Relaxed surfaces of Ni8Si2P (C2/m)

Miller indices refer to the conventional cell with roughly a = 13.3 Å, b = 3.8 Å, c = 5.2 Å, beta = 109.2°. A slab's termination, or an adsorbate's site, needn't be the most stable one. Unless it was free, the lattice is the bulk crystal's, which may come from another functional.

A (40-1) slab (24 Ni, 3 P and 6 Si atoms), relaxed in RPBE:
33
Lattice="3.8247 0 0 1.9124 10.3645 0 0 0 23.3498" pbc="T T F"
Ni 1.912 6.08 7.12
Ni 3.825 4.657 7.831
Ni 1.912 1.023 7.905
Si 3.825 6.909 8.24
P 1.912 10.32 8.249
Si 1.912 3.498 8.368
Ni 3.825 2.273 8.697
Ni 1.912 8.086 8.738
Ni 3.825 9.422 9.41
Ni 1.912 5.645 9.496
Ni 1.912 2.153 10.349
Ni 3.825 4.228 10.278
Ni 3.825 0.47 10.458
Ni 3.825 7 10.595
Ni 1.912 8.49 11.343
Si 3.825 10.026 11.621
Si 3.825 2.517 11.729
P 1.912 6.272 11.675
Ni 1.912 4.054 12.007
Ni 3.825 5.543 12.754
Ni 1.912 1.709 12.892
Ni 3.825 0.026 13.001
Ni 3.825 8.316 13.071
Ni 3.825 3.121 13.939
Ni 1.912 6.899 13.854
Ni 1.912 4.457 14.611
Ni 3.825 10.27 14.653
Si 1.912 9.046 14.982
P 1.912 2.223 15.101
Si 3.825 5.635 15.11
Ni 3.825 1.156 15.445
Ni 3.825 7.886 15.519
Ni 1.912 6.464 16.23

A (40-1) slab with N added as an adsorbate (1 N, 48 Ni, 6 P and 12 Si atoms), relaxed in RPBE with the first 42 atoms held:
67
Lattice="7.6494 0 0 1.9124 10.3645 0 0 0 23.3498" pbc="T T F"
Ni 1.912 6.08 5.87
Ni 5.737 6.08 5.87
Ni 3.825 4.657 6.581
Ni 7.649 4.657 6.581
Ni 1.912 1.023 6.655
Ni 5.737 1.023 6.655
Si 3.825 6.909 6.99
Si 7.649 6.909 6.99
P 1.912 10.32 6.999
P 5.737 10.32 6.999
Si 1.912 3.498 7.118
Si 5.737 3.498 7.118
Ni 3.825 2.273 7.447
Ni 7.649 2.273 7.447
Ni 1.912 8.086 7.488
Ni 5.737 8.086 7.488
Ni 1.912 5.645 8.246
Ni 5.737 5.645 8.246
Ni 3.825 9.422 8.16
Ni 7.649 9.422 8.16
Ni 3.825 4.228 9.028
Ni 7.649 4.228 9.028
Ni 1.912 2.153 9.099
Ni 5.737 2.153 9.099
Ni 3.825 0.47 9.208
Ni 7.649 0.47 9.208
Ni 3.825 7 9.345
Ni 7.649 7 9.345
Ni 1.912 8.49 10.093
Ni 5.737 8.49 10.093
P 1.912 6.272 10.425
P 5.737 6.272 10.425
Si 3.825 10.026 10.371
Si 7.649 10.026 10.371
Si 3.825 2.517 10.479
Si 7.649 2.517 10.479
Ni 1.912 4.054 10.757
Ni 5.737 4.054 10.757
Ni 3.825 5.543 11.504
Ni 7.649 5.543 11.504
Ni 1.912 1.709 11.642
Ni 5.737 1.709 11.642
Ni 3.82 0.044 11.745
Ni 7.654 0.044 11.742
Ni 3.823 8.323 11.862
Ni 7.65 8.329 11.868
Ni 1.905 6.877 12.621
Ni 5.744 6.88 12.617
Ni 3.825 3.065 12.682
Ni 7.649 3.135 12.712
Ni 1.975 4.437 13.383
Ni 5.676 4.442 13.377
Ni 3.825 10.285 13.405
Ni 7.648 10.286 13.384
Si 1.921 9.042 13.673
Si 5.728 9.04 13.684
Si 7.65 5.5 13.777
P 1.917 2.211 13.855
P 5.732 2.216 13.855
Si 3.825 5.717 13.872
Ni 3.827 1.143 14.233
Ni 7.647 1.16 14.204
Ni 3.822 7.915 14.358
Ni 7.652 7.986 14.372
Ni 1.851 6.439 15.03
Ni 5.799 6.445 15.026
N 7.649 6.367 15.375

A (100) slab (16 Ni, 2 P and 4 Si atoms), relaxed in r2SCAN with the first 8 atoms held:
22
Lattice="3.7708 0 0 0 5.0872 0 0 0 25.335" pbc="T T F"
Ni 1.885 0.186 10.933
Si 1.885 3.053 11.199
Ni 0 1.671 11.482
Ni 0 4.071 12.14
Ni 1.885 1.969 13.195
P 0 0.72 13.432
Ni 1.885 4.559 13.67
Ni 0 2.457 14.724
P 1.885 2.999 7.107
Ni 0 4.177 7.219
Ni 0 1.752 7.463
Ni 1.885 4.585 8.628
Ni 1.885 1.97 9.116
Si 0 0.595 9.396
Ni 0 3.446 9.764
Ni 0 4.845 15.395
Si 1.885 3.456 15.661
Ni 1.885 1.22 15.896
Ni 0 3.056 17.122
Si 0 0.774 17.538
Ni 1.885 4.526 17.644
Ni 1.885 1.994 18.141

A (100) slab (32 Ni, 4 P and 8 Si atoms), relaxed in r2SCAN with the first 14 atoms held:
44
Lattice="6.3324 0 0 1.8414 6.0587 0 0 0 26.3891" pbc="T T F"
Ni 2.482 1.84 11.987
Ni 6.569 4.869 11.987
Si 0.699 0.518 12.253
Si 4.785 3.547 12.253
Ni 4.798 1.21 12.536
Ni 2.553 4.239 12.536
Ni 6.726 2.639 13.195
Ni 4.481 5.668 13.195
Ni 3.914 2.902 14.249
Ni 8.001 5.931 14.249
P 4.034 0.644 14.486
P 1.789 3.673 14.486
Ni 1.909 1.415 14.724
Ni 5.996 4.444 14.724
Ni 7.041 5.219 7.804
P 0.647 0.479 8.085
P 4.862 3.604 8.077
Ni 6.924 2.789 8.243
Ni 4.682 5.814 8.243
Ni 4.904 1.419 8.529
Ni 2.784 4.279 8.529
Ni 1.903 1.41 9.662
Ni 5.96 4.418 9.762
Ni 7.989 5.922 10.147
Ni 3.927 2.911 10.197
Si 3.928 0.584 10.431
Si 1.701 3.589 10.431
Ni 6.23 2.24 10.816
Ni 3.954 5.309 10.816
Ni 5.463 1.638 15.819
Ni 3.155 4.75 15.819
Ni 7.299 3.249 16.467
Ni 5.232 6.039 16.467
Si 1.162 0.861 16.725
Ni 3.223 2.389 16.735
Si 5.029 3.728 16.736
Ni 7.631 5.656 17.357
Ni 6.079 2.014 18.235
Ni 3.695 5.23 18.235
Si 4.175 0.734 18.522
Si 1.917 3.782 18.522
Ni 5.993 4.442 18.621
Ni 2.053 1.522 18.682
Ni 4.044 2.998 18.919

A (010) slab (48 Ni, 6 P and 12 Si atoms), relaxed in r2SCAN:
66
Lattice="5.0872 0 0 0.7204 12.4091 0 0 0 23.4071" pbc="T T F"
P 0 0 6.94
Ni 1.452 1.741 6.928
Ni 2.551 3.973 6.904
Ni 3.257 8.436 6.904
Ni 4.355 10.668 6.928
Si 0.236 3.904 6.975
Si 5.572 8.505 6.975
Ni 4.035 1.987 7.054
Ni 4.212 5.98 7.086
Ni 1.595 6.429 7.086
Ni 1.773 10.422 7.054
Ni 3.816 0.165 8.783
P 2.904 6.205 8.824
Ni 1.991 12.244 8.783
Si 2.682 2.206 8.851
Ni 3.87 4.204 8.89
Ni 1.267 4.741 8.874
Ni 4.541 7.668 8.874
Ni 1.938 8.205 8.89
Si 3.125 10.203 8.851
Ni 0.461 2.398 9.003
Ni 5.347 10.011 9.003
P 0 0 10.713
Si 5.22 3.979 10.748
Ni 4.147 5.989 10.703
Ni 1.66 6.42 10.703
Si 0.588 8.43 10.748
Ni 1.786 1.198 10.786
Ni 4.097 1.907 10.791
Ni 2.358 3.664 10.806
Ni 3.45 8.745 10.806
Ni 1.71 10.502 10.791
Ni 4.022 11.211 10.786
Ni 0.546 2.541 12.601
Ni 3.894 4.298 12.616
Ni 1.118 5.006 12.621
Ni 4.69 7.403 12.621
Ni 1.914 8.111 12.616
Ni 5.261 9.868 12.601
Ni 3.844 0.215 12.704
Si 2.771 2.226 12.66
P 2.904 6.205 12.694
Si 3.037 10.183 12.66
Ni 1.964 12.194 12.704
Ni 2.443 3.807 14.404
Ni 3.365 8.602 14.404
Ni 1.637 1.463 14.533
Ni 4.121 2.001 14.517
Ni 1.686 10.408 14.517
Ni 4.171 10.946 14.533
P 0 0 14.583
Si 5.309 3.999 14.556
Ni 4.175 6.04 14.625
Ni 1.633 6.369 14.625
Si 0.499 8.41 14.556
Ni 3.779 0.225 16.321
Ni 2.029 12.185 16.321
Si 2.668 2.301 16.432
Ni 3.956 4.217 16.353
Ni 1.851 8.192 16.353
Si 3.139 10.109 16.432
Ni 0.353 2.231 16.503
Ni 1.452 4.464 16.479
P 2.904 6.205 16.467
Ni 4.356 7.945 16.479
Ni 5.455 10.178 16.503

A (40-1) slab (32 Ni, 4 P and 8 Si atoms), relaxed in r2SCAN:
44
Lattice="3.7708 0 0 1.8854 10.1169 0 0 0 26.2863" pbc="T T F"
Ni 1.885 5.865 7.091
Ni 1.885 0.902 7.843
Ni 3.771 4.452 7.796
Si 3.771 6.68 8.17
P 1.885 9.986 8.241
Si 1.885 3.282 8.282
Ni 3.771 2.102 8.68
Ni 1.885 7.801 8.79
Ni 1.885 5.389 9.364
Ni 3.771 9.124 9.362
Ni 3.771 4.035 10.188
Ni 1.885 1.951 10.255
Ni 3.771 0.287 10.437
Ni 3.771 6.785 10.47
P 1.885 5.946 11.456
Ni 1.885 8.142 11.451
Si 3.771 2.318 11.586
Si 3.771 9.595 11.574
Ni 1.885 3.804 11.893
Ni 3.771 5.283 12.523
Ni 1.885 1.515 12.737
Ni 1.885 10.108 12.985
Ni 3.771 8.188 13.301
Ni 1.885 6.665 13.549
Ni 3.771 2.897 13.763
Ni 1.885 4.375 14.393
Si 3.771 5.861 14.7
Si 1.885 8.701 14.712
Ni 1.885 0.037 14.835
P 1.885 2.233 14.83
Ni 3.771 1.394 15.816
Ni 3.771 7.892 15.849
Ni 1.885 6.229 16.032
Ni 3.771 4.145 16.098
Ni 1.885 2.79 16.922
Ni 1.885 9.172 16.924
Ni 1.885 0.379 17.496
Ni 3.771 6.077 17.606
Si 1.885 4.897 18.004
P 3.771 8.31 18.045
Si 3.771 1.5 18.117
Ni 1.885 7.278 18.443
Ni 3.771 3.728 18.49
Ni 1.885 2.314 19.196

A (201) slab (32 Ni, 4 P and 8 Si atoms), relaxed in r2SCAN:
44
Lattice="3.7708 0 0 1.8854 9.5581 0 0 0 26.2716" pbc="T T F"
Ni 3.771 0.26 7.19
Ni 3.771 5.716 7.244
Ni 3.771 8.202 7.331
Si 1.885 7.017 7.697
Ni 1.885 2.705 7.872
P 3.771 3.775 8.169
Si 1.885 0.542 8.455
Ni 1.885 4.998 8.801
Ni 3.771 1.739 9.203
Ni 3.771 6.798 9.345
Ni 1.885 8.687 9.344
Ni 3.771 4.334 10.28
Ni 1.885 2.693 10.51
Ni 1.885 0.273 10.703
Ni 1.885 6.616 10.876
P 3.771 7.775 11.283
Si 3.771 1.436 11.467
Si 1.885 4.535 11.731
Ni 1.885 8.826 12.118
Ni 3.771 5.803 12.278
Ni 3.771 3.352 12.591
Ni 1.885 1.72 12.798
Ni 3.771 8.07 13.473
Ni 1.885 6.438 13.681
Ni 1.885 3.987 13.994
Ni 3.771 0.964 14.154
Si 3.771 5.256 14.541
Si 1.885 8.354 14.805
P 1.885 2.016 14.989
Ni 3.771 3.174 15.396
Ni 3.771 9.517 15.569
Ni 3.771 7.097 15.761
Ni 1.885 5.456 15.991
Ni 3.771 1.103 16.927
Ni 1.885 2.993 16.927
Ni 1.885 8.052 17.069
Ni 3.771 4.792 17.471
Si 3.771 9.248 17.816
P 1.885 6.015 18.102
Ni 3.771 7.085 18.399
Si 3.771 2.773 18.574
Ni 1.885 1.589 18.941
Ni 1.885 4.075 19.027
Ni 1.885 9.531 19.081

A (11-2) slab (40 Ni, 5 P and 10 Si atoms), relaxed in r2SCAN:
55
Lattice="6.8424 0 0 -3.141 8.31 0 0 0 23.5585" pbc="T T F"
Si 4.272 4.828 7.052
Ni 3.208 2.836 7.209
Ni 2.685 0.32 7.3
Ni 3.725 6.995 7.336
P 1.051 3.017 7.523
Ni 2.093 4.997 7.687
Ni -0.666 5.977 7.715
Ni 0.013 1.053 7.804
Ni -1.077 3.398 7.983
Ni 1.373 7.316 8.12
Si 4.62 1.318 8.155
Si -1.589 7.712 8.903
Ni 1.887 1.738 9.129
Ni 4.14 5.595 9.249
Ni 3.816 3.163 9.542
Ni 0.893 3.938 9.621
P 1.992 5.889 9.702
Ni 3.134 7.829 9.766
Ni 3.821 0.432 10.111
Ni 5.962 1.942 10.057
Ni -0.128 6.36 10.122
Si -1.189 4.283 10.277
Ni 1.474 0.253 11.041
Si 2.774 2.193 11.261
Ni 2.607 4.537 11.343
Ni -2.208 6.185 11.542
Ni 1.89 6.889 11.704
P 6.258 0.568 11.779
Ni 0.643 2.557 11.854
Ni 4.741 3.261 12.017
Ni -0.074 4.91 12.215
Si -0.241 7.253 12.298
Ni 4.2 0.883 12.517
Si 3.722 5.164 13.281
Ni 1.852 0.704 13.447
Ni 2.661 3.087 13.436
Ni 3.414 7.504 13.502
Ni -0.601 1.617 13.793
P 0.541 3.557 13.857
Ni 1.64 5.508 13.937
Ni -1.283 6.283 14.017
Ni 5.235 3.851 14.31
Ni 0.646 7.708 14.429
Si 4.122 1.734 14.655
Ni 1.16 2.131 15.439
Si -2.087 8.129 15.403
Ni 3.61 6.048 15.576
Ni 5.661 0.083 15.754
Ni 3.199 3.47 15.843
Ni 0.44 4.449 15.871
P 1.481 6.429 16.036
Ni 5.65 2.452 16.222
Ni 2.989 0.816 16.259
Ni -0.675 6.611 16.349
Si -1.74 4.619 16.507

A (20-1) slab (48 Ni, 6 P and 12 Si atoms), relaxed in r2SCAN with the first 28 atoms held:
66
Lattice="7.1052 0 0 -2.0013 7.2713 0 0 0 27.8026" pbc="T T F"
Ni 2.125 0.585 11.022
Ni 1.124 4.22 11.022
P 4.025 3.063 11.598
P 3.025 6.699 11.598
Ni -0.178 1.906 12.173
Ni -1.179 5.542 12.173
Ni 2.188 2.558 12.623
Ni 1.187 6.193 12.623
Ni 4.223 1.162 12.829
Ni 3.223 4.798 12.829
Si 1.45 0.399 13.146
Si 0.449 4.035 13.146
Ni 5.34 3.425 13.285
Ni 4.339 7.061 13.285
Ni 0.632 2.129 14.517
Ni -0.369 5.765 14.517
Si 5.523 1.52 14.657
Si 4.522 5.156 14.657
Ni 2.749 0.757 14.974
Ni 1.749 4.392 14.974
Ni 3.784 2.997 15.18
Ni 2.783 6.633 15.18
Ni 0.046 0.013 15.63
Ni -0.955 3.648 15.63
P 1.946 2.491 16.205
P 0.946 6.127 16.205
Ni 4.848 1.334 16.781
Ni 3.847 4.97 16.781
P -1.957 7.188 7.174
Ni 1.977 2.47 7.653
Ni 0.757 6.026 7.758
Ni 3.238 6.638 8.027
Si 3.711 1.028 8.319
Ni 6.275 1.595 8.304
Ni 4.448 3.212 8.429
Si 2.461 4.535 8.388
Ni 5.352 5.39 8.378
Ni 0.183 3.864 8.596
Ni 1.429 0.436 8.719
Ni 2.69 2.653 9.934
Ni 1.755 6.406 9.891
Si 0.478 2.094 10.052
Si -0.392 5.738 10.063
Ni 3.723 4.924 10.314
Ni 4.821 1.347 10.365
Ni 5.839 3.605 10.532
Ni 4.858 7.163 10.503
Ni 0.114 2.027 17.299
Ni -0.868 5.586 17.271
Ni 2.151 0.572 17.438
Ni 1.248 4.266 17.489
Si 5.363 3.452 17.74
Si 4.493 7.097 17.75
Ni 3.216 2.785 17.912
Ni 2.281 6.537 17.868
Ni 5.543 1.483 19.084
Ni 4.788 5.326 19.207
Ni -0.381 3.8 19.425
Si 2.51 4.655 19.414
Ni 0.523 5.979 19.374
Ni 0.697 0.324 19.499
Si 3.261 0.891 19.484
Ni 1.734 2.553 19.776
Ni 4.214 3.164 20.044
Ni 2.994 6.72 20.149
P -0.177 2.002 20.629

A (112) slab (48 Ni, 6 P and 12 Si atoms), relaxed in r2SCAN with the first 22 atoms held:
66
Lattice="6.8424 0 0 -0.4548 9.0857 0 0 0 24.5377" pbc="T T F"
Ni 0.526 4.96 10.819
Si 0.891 0.243 11.174
Ni 3.047 0.958 11.194
Ni 1.069 2.59 11.21
Ni 4.342 8.293 11.246
P 3.141 3.226 11.312
Ni 5.213 3.862 11.413
Ni 3.235 5.495 11.429
Si 5.391 6.21 11.449
Ni 1.485 7.246 11.378
Ni 5.756 1.493 11.804
Ni 6.329 8.038 12.734
Si -0.148 3.321 13.088
Ni 2.008 4.036 13.109
Ni 0.03 5.668 13.124
Ni 3.758 2.285 13.16
P 2.102 6.304 13.226
Ni 0.901 1.238 13.292
Ni 4.174 6.941 13.328
Ni 2.196 8.573 13.343
Si 4.807 0.202 13.364
Ni 4.717 4.571 13.719
Ni 2.207 7.839 7.293
Si 2.629 3.2 7.4
Ni 2.655 5.47 7.398
P 4.672 6.176 7.443
Ni 3.487 1.078 7.522
Ni 5.969 1.814 7.515
Ni 4.728 3.917 7.532
Ni -0.044 6.728 7.48
Si 0.214 9.074 7.575
Ni 4.865 8.364 7.692
Ni 0.55 4.255 7.869
Ni 1.4 1.916 8.721
Si 1.381 6.242 9.155
Ni 5.491 5.287 9.298
Ni 3.578 6.915 9.335
P 4.151 0.13 9.361
Ni 1.614 8.675 9.366
Ni 4.22 2.404 9.487
Si 6.377 3.127 9.471
Ni 2.445 4.161 9.502
Ni 6.232 0.75 9.576
Ni 6.343 7.498 9.867
Ni 5.742 2.033 14.671
Ni 2.798 5.37 15.036
Ni 5.854 8.781 14.961
Si 5.708 6.403 15.067
Ni 1.023 7.126 15.05
P 1.547 0.315 15.177
Ni 3.629 0.856 15.171
Ni 1.665 2.616 15.203
Ni 6.594 4.243 15.239
Si 3.862 3.289 15.383
Ni 3.843 7.614 15.817
Ni 4.693 5.276 16.669
Ni 0.378 1.166 16.845
Si 5.029 0.457 16.963
Ni 0.515 5.614 17.006
Ni 6.117 7.717 17.022
Ni 1.756 8.453 17.016
Ni 5.287 2.803 17.057
P 0.571 3.355 17.095
Ni 2.588 4.061 17.14
Si 2.614 6.331 17.138
Ni 3.035 1.692 17.245

A (001) slab (48 Ni, 6 P and 12 Si atoms), relaxed in r2SCAN with the first 28 atoms held:
66
Lattice="6.8424 0 0 -2.0781 7.2497 0 0 0 28.3762" pbc="T T F"
Ni 1.175 0.337 11.789
Ni 0.136 3.962 11.789
P 3.247 0.931 12.038
P 2.208 4.555 12.038
Ni 5.319 1.525 12.288
Ni 4.279 5.149 12.288
Ni 3.341 2.919 13.137
Ni 2.302 6.544 13.137
Ni 0.631 2.142 13.372
Ni -0.408 5.767 13.372
Si 5.496 3.537 13.497
Si 4.457 7.162 13.497
Ni 2.629 0.754 14.105
Ni 1.59 4.379 14.105
Ni 5.487 1.573 14.77
Ni 4.448 5.198 14.77
Si 1.581 2.415 15.378
Si 0.542 6.039 15.378
Ni 0.643 0.184 15.503
Ni -0.396 3.809 15.503
Ni 3.737 3.032 15.738
Ni 2.698 6.657 15.738
Ni 2.798 0.802 16.587
Ni 1.759 4.427 16.587
P 4.87 1.396 16.837
P 3.831 5.021 16.837
Ni 0.099 1.99 17.087
Ni -0.94 5.615 17.087
P 1.604 0.377 7.194
Ni 6.277 0.383 7.222
P 0.136 4.065 7.418
Ni 3.674 1.006 7.627
Ni 2.294 4.606 7.682
Ni 1.474 2.301 8.153
Ni 5.75 2.439 8.364
Ni 4.999 4.939 8.413
Ni 0.519 6.127 8.353
Si 3.575 3.024 8.686
Si 2.843 6.629 8.664
Ni 0.707 0.203 9.233
Ni 0.493 4.057 9.538
Ni 4.088 1.153 10.01
Ni 2.929 4.781 10.011
Si -0.118 1.947 10.449
Si -1.095 5.569 10.501
Ni 4.883 3.399 10.626
Ni 3.733 6.932 10.805
Ni 2.137 2.553 10.852
Ni 1.095 6.213 10.918
Ni 5.004 3.411 17.804
Ni 3.879 6.996 17.898
Ni 2.397 2.551 18.071
Ni 1.204 6.311 18.235
Si 1.291 0.401 18.365
Si 0.335 4.036 18.401
Ni 3.062 4.764 18.76
Ni 4.508 1.391 19.098
Ni -0.798 5.681 19.672
Ni 0.816 2.281 19.86
Ni 5.566 3.372 20.106
Si 2.459 6.614 20.138
Ni 6.643 0.198 20.185
Ni 2.527 0.579 20.231
Si 3.116 2.926 20.253
Ni 1.308 4.62 20.384
Ni 3.987 5.054 20.819

A (401) slab (40 Ni, 5 P and 10 Si atoms), relaxed in r2SCAN with the first 22 atoms held:
55
Lattice="3.7708 0 0 1.8854 13.8279 0 0 0 26.091" pbc="T T F"
Ni 3.771 7.368 10.938
Si 3.771 2.898 10.955
Ni 3.771 10.065 11.555
Ni 1.885 12.417 11.556
Ni 3.771 5.001 11.713
P 3.771 13.639 11.904
Ni 1.885 8.449 12.095
Ni 3.771 1.033 12.252
Ni 1.885 3.385 12.253
Ni 1.885 6.082 12.87
Si 1.885 10.553 12.853
Si 3.771 7.444 13.238
Ni 3.771 11.914 13.221
Ni 1.885 0.784 13.838
Ni 3.771 3.135 13.839
Ni 3.771 9.548 13.996
P 1.885 4.357 14.187
Ni 1.885 12.995 14.378
Ni 3.771 5.58 14.535
Ni 1.885 7.931 14.536
Si 3.771 1.271 15.136
Ni 1.885 10.629 15.153
Ni 3.771 0.897 7.267
Ni 3.771 13.395 7.927
Si 1.885 1.839 8.221
Ni 3.771 10.897 8.293
Si 1.885 12.221 8.471
Ni 3.771 2.921 8.704
Ni 3.771 5.393 9.301
Ni 1.885 8.019 9.471
Ni 3.771 0.386 9.57
P 3.771 9.145 9.556
Ni 1.885 3.887 9.82
Ni 1.885 10.441 9.939
Ni 3.771 12.41 10.102
Si 1.885 6.011 10.524
Ni 1.885 1.53 10.587
Ni 1.885 2.642 15.511
Si 3.771 11.963 15.552
Ni 1.885 5.527 16.042
Ni 1.885 0.285 16.239
Ni 3.771 7.598 16.154
P 1.885 8.869 16.522
Ni 3.771 3.794 16.587
Ni 3.771 10.033 16.72
Ni 1.885 12.575 16.729
Ni 3.771 1.301 17.456
Si 3.771 5.818 17.646
Si 1.885 2.595 17.806
Ni 1.885 7.156 17.792
Ni 3.771 12.198 18.134
Ni 1.885 4.745 18.354
P 1.885 13.26 18.791
Ni 1.885 0.635 18.93
Ni 3.771 3.281 18.948

A (11-1) slab (32 Ni, 4 P and 8 Si atoms), relaxed in r2SCAN:
44
Lattice="6.3324 0 0 -2.8768 6.2082 0 0 0 25.627" pbc="T T F"
Ni 1.172 2.291 7.388
Ni 2.2 4.63 7.489
Ni -0.794 6.137 7.609
Ni 5.194 2.131 7.73
P -0.061 0.229 8.107
Si 0.056 4.12 8.134
Si 3.114 2.277 8.312
Ni 4.189 4.289 8.817
Ni 4.113 0.253 8.936
Ni 1.494 1.097 9.558
Ni 1.798 3.696 9.635
Ni -0.622 2.615 10.025
Ni -0.252 5.027 10.283
Ni 3.189 5.985 10.415
Ni 3.408 2.07 10.671
Si 4.186 4.13 11.223
P 4.047 0.101 11.28
Si 1.113 2.364 11.398
Ni 1.973 4.399 11.95
Ni 1.946 0.371 12.06
Ni 5.503 1.389 12.267
Ni -0.384 3.838 12.575
Ni 3.436 2.684 13.052
Ni 3.881 5.134 13.36
Ni 1.105 6.152 13.567
Ni 1.079 2.124 13.677
Si 1.939 4.158 14.229
P 1.881 0.213 14.347
Si 5.198 2.392 14.404
Ni -0.357 4.452 14.956
Ni -0.137 0.537 15.212
Ni 3.304 1.495 15.344
Ni 3.673 3.907 15.602
Ni 1.253 2.827 15.991
Ni 1.558 5.425 16.069
Ni 1.815 0.061 16.691
Ni 5.195 2.233 16.81
Si -0.062 4.245 17.315
P 5.99 0.085 17.52
Si 2.995 2.402 17.493
Ni 4.19 4.392 17.897
Ni 3.846 0.385 18.018
Ni 0.852 1.892 18.137
Ni 1.88 4.232 18.239

A (31-1) slab (32 Ni, 4 P and 8 Si atoms), relaxed in r2SCAN with the first 17 atoms held:
44
Lattice="6.3324 0 0 1.2101 7.0014 0 0 0 24.5701" pbc="T T F"
Ni 3.641 0.22 10.311
Ni 1.552 1.661 10.459
Ni 1.33 6.166 10.566
Si 6.452 3.56 10.916
Ni 5.568 1.466 11.272
Ni 4.219 4.132 11.398
Si 3.336 2.037 11.754
Ni 3.336 6.433 12.104
Ni 1.904 3.937 12.211
Ni 6.147 5.377 12.359
P 0 0 12.677
Ni 1.395 1.624 12.995
Ni 5.639 3.064 13.143
Ni 4.207 0.568 13.251
Si 4.207 4.964 13.6
Ni 3.323 2.87 13.956
Ni 1.974 5.535 14.083
Ni 4.595 2.29 7.32
P 5.556 4.386 7.348
Ni 5.048 6.792 7.823
Ni 3.504 4.634 7.974
Ni 1.011 5.459 8.076
Si 2.527 2.205 8.19
Ni 1.485 0.187 8.535
Ni 6.648 2.792 8.591
Si 5.598 0.691 8.891
Ni 5.525 4.984 9.517
Ni 4.268 2.599 9.604
Ni 2.133 3.916 9.791
P 3.407 5.665 9.936
Ni 2.387 0.195 14.67
Ni 6.176 0.898 14.725
Si 1.143 3.104 14.717
Ni 5.905 5.66 14.898
P 4.164 1.242 15.486
Ni 5.374 3.166 15.718
Ni 3.568 4.844 15.831
Si 2.118 6.473 16.291
Ni 2.905 2.676 16.407
Ni 1.124 4.441 16.51
Ni 0.848 1.721 16.715
Ni 5.272 0.051 16.969
Ni 2.901 0.154 17.022
Si 5.355 5.105 17.088

A (111) slab (32 Ni, 4 P and 8 Si atoms), relaxed in r2SCAN:
44
Lattice="6.3324 0 0 -0.6313 6.8132 0 0 0 25.2071" pbc="T T F"
Ni -0.094 3.279 7.131
Si 4.21 2.425 7.604
Ni 3.433 4.474 7.994
Ni 1.953 2.26 8.156
Ni 3.482 0.371 8.333
P 1.307 4.289 8.436
Ni 5.963 1.374 8.544
Ni 0.476 6.271 8.651
Si 4.581 6.144 9.237
Ni 5.527 4.087 9.267
Ni 3.919 2.258 9.893
Ni 2.427 5.392 9.952
Si 1.916 0.973 10.09
Ni 1.19 3.147 10.461
Ni 5.883 0.982 10.867
P 5.373 3.174 11.314
Ni 4.43 5.173 11.321
Ni 0.45 5.813 11.257
Ni 3.584 0.403 11.554
Ni 3.197 3.01 12.085
Si 2.329 5.062 12.282
Ni 1.428 1.267 12.399
Ni 0.588 3.598 12.809
Si 5.388 6.616 12.926
Ni 5.151 1.856 13.122
Ni 4.764 4.462 13.653
P 2.975 1.692 13.893
Ni 3.287 6.505 13.887
Ni 0.935 5.866 13.95
Ni 2.466 3.884 14.34
Ni 0.826 1.718 14.746
Si 0.1 3.893 15.117
Ni 4.43 2.608 15.314
Ni 5.291 6.287 15.255
Ni 2.821 0.779 15.94
Si 3.137 5.534 15.97
Ni 0.909 5.407 16.557
Ni 2.386 3.491 16.663
P 0.709 0.577 16.771
Ni 4.867 4.494 16.874
Ni 0.063 2.605 17.051
Ni 4.915 0.391 17.213
Si 4.139 2.44 17.603
Ni 2.11 1.586 18.076
